Relaxed crystal structures

CsSb (P212121), relaxed in r2SCAN:
{"group": "P2_12_12_1", "cell": {"a": 7.449, "b": 7.723, "c": 13.44}, "sites": [["Cs", "4a", 0.0928, 0.1054, 0.4165], ["Cs", "4a", 0.1749, 0.336, 0.7823], ["Sb", "4a", 0.0894, 0.5662, 0.5297], ["Sb", "4a", 0.176, 0.177, 0.1132]]}

Cs3Sb2I9 (P63/mmc), relaxed in r2SCAN:
{"group": "P6_3/mmc", "cell": {"a": 8.469, "c": 21.305}, "sites": [["Cs", "2b", 0, 0, 0.25], ["Cs", "4f", "1/3", "2/3", 0.0785], ["Sb", "4f", "1/3", "2/3", 0.6562], ["I", "6h", 0.4959, 0.9918, 0.25], ["I", "12k", 0.1671, 0.3342, 0.5824]]}
